Tetragonal YTa2Ru3 from first principles

YTa2Ru3 was modelled from LaTa2Ru3 (P4/mmm; itself a constructed crystal) by replacing La by Y.

Our DFT code relaxed the cell in r2SCAN, with our DFT code's soft PAW datasets, plane waves to 500 eV, Gaussian smearing of 0.1 eV. A copy was also relaxed with the hybrid HSE06 (our DFT code).

Computing times, on virtual CPUs of a shared AMD EPYC server
Method | k-points | One run
r2SCAN (our DFT code) | 12×12×4 | 55 s on 1 CPU
LAK (VASP) | 12×12×4 | not given
OFR2 (VASP) | 12×12×4 | not given
HSE06 (our DFT code) | 10×10×3 | 52 s on 4 CPUs
HISS (our DFT code) | 10×10×3 | 48 s on 4 CPUs
One run is the wall time to compute the 6-atom cell from scratch, at fixed geometry with those k-points, plus any analysis of its bands, orbitals and charges, which differs between methods.

The plasma energy is the unscreened one, from the bands' slopes on the Fermi surface, which was sampled on a fine grid of its own, and not on the k-mesh. It is not the plasmon's energy, which is shifted by transitions between bands. Among metals that have been measured, Drude fits to optical data mostly come within 10% of such values for simple and noble metals. They are up to about 40% lower for transition metals and their compounds, and lower still for strongly correlated ones. The mean over directions is a root mean square. Spin-orbit coupling can matter with Ta: in tests on metals with 5d elements, it lowered the plasma energy by 5% typically and 17% at most. The resistivity is only the part that phonons cause in a perfect, ordered crystal, by the Boltzmann equation with harmonic phonons and no thermal expansion. In tests, half of 74 compounds measured 1.1 to 2 times r2SCAN's value, or 1.2 to 2.1 times PBEsol's, in part from their defects. A quarter measured more, carbides often several times as much, and a few about a third less than was computed. Spin-orbit coupling is left out, and can matter with Ta: in tests with Ta, W, Re, Ir and Pt, leaving it out put the resistivity 4 to 36% low. The mean over directions is the inverse of the mean conductivity, and is near a polycrystal's value. HSE06 tends to make a metal's bands too wide and its moments too large, so a GGA is often nearer to measurement.

Property | r2SCAN | HSE06
Formation energy (eV/atom) | −0.454 | −0.590
Volume per atom (Å³) | 17.23 | 17.15
Resistivity from phonons at 300 K (mean over directions), in μΩ cm | 56.6 | n/a
Drude plasma energy (mean over directions), in eV | 3.46 | n/a

It has no band gap in r2SCAN, and the states at the Fermi level are mainly Ru d and Ta d. It has none in HSE06 or HISS either.

At 0 K, r2SCAN finds no imaginary vibration in a supercell of 192 atoms, though the machine-learned potential PET-OMAD-S finds it unstable against strain.

{"space_group": "P4/mmm (No. 123)", "abc_angstrom": [3.153, 3.153, 10.397], "angles": [90, 90, 90], "sites": [["Ru", "1d", 0.5, 0.5, 0.5], ["Ru", "2h", 0.5, 0.5, 0.2069], ["Y", "1a", 0, 0, 0], ["Ta", "2g", 0, 0, 0.3407]]}